Relaxed surfaces of PuLa5Th8Am (P3m1)

Miller indices refer to the conventional cell with roughly a = 3.6 Å, c = 44.2 Å. A slab's termination, or an adsorbate's site, needn't be the most stable one. Unless it was free, the lattice is the bulk crystal's, which may come from another functional.

A (0001) slab (2 Am, 10 La, 2 Pu and 16 Th atoms, net moment 0.4 μB), relaxed in r2SCAN with the first 26 atoms held:
30
Lattice="3.6093 0 0 -1.8046 3.1257 0 0 0 101.4651" pbc="T T F"
Th 1.805 1.042 13.783
Th 0 0 16.661
Th 0 2.084 19.545
La 1.805 1.042 22.553
Th 0 0 25.564
Th 0 2.084 28.453
Th 1.805 1.042 31.329
La 0 0 34.287
Am 0 2.084 37.382
La 1.805 1.042 40.451
Th 0 0 43.407
Th 0 2.084 46.258
La 1.805 1.042 49.255
Pu 0 0 52.211
La 0 2.084 55.174
Th 1.805 1.042 58.173
Th 0 0 61.052
Th 0 2.084 63.936
La 1.805 1.042 66.943
Th 0 0 69.954
Th 0 2.084 72.844
Th 1.805 1.042 75.72
La 0 0 78.677
Am 0 2.084 81.773
La 1.805 1.042 84.842
Th 0 0 87.797
Pu 0 0 7.786
La 0 2.084 10.76
Th 0 2.084 90.642
La 1.805 1.042 93.512

A (0001) slab (2 Am, 10 La, 2 Pu and 16 Th atoms, net moment 14 μB), relaxed in r2SCAN with the first 26 atoms held:
30
Lattice="3.6093 0 0 -1.8046 3.1257 0 0 0 101.4637" pbc="T T F"
La 1.805 1.042 13.985
Th 0 0 16.94
Th 0 2.084 19.791
La 1.805 1.042 22.788
Pu 0 0 25.744
La 0 2.084 28.707
Th 1.805 1.042 31.707
Th 0 0 34.585
Th 0 2.084 37.469
La 1.805 1.042 40.477
Th 0 0 43.488
Th 0 2.084 46.377
Th 1.805 1.042 49.253
La 0 0 52.211
Am 0 2.084 55.306
La 1.805 1.042 58.375
Th 0 0 61.331
Th 0 2.084 64.182
La 1.805 1.042 67.179
Pu 0 0 70.135
La 0 2.084 73.098
Th 1.805 1.042 76.097
Th 0 0 78.976
Th 0 2.084 81.86
La 1.805 1.042 84.867
Th 0 0 87.878
La 0 0 7.912
Am 0 2.084 10.855
Th 0 2.084 90.738
Th 1.805 1.042 93.579
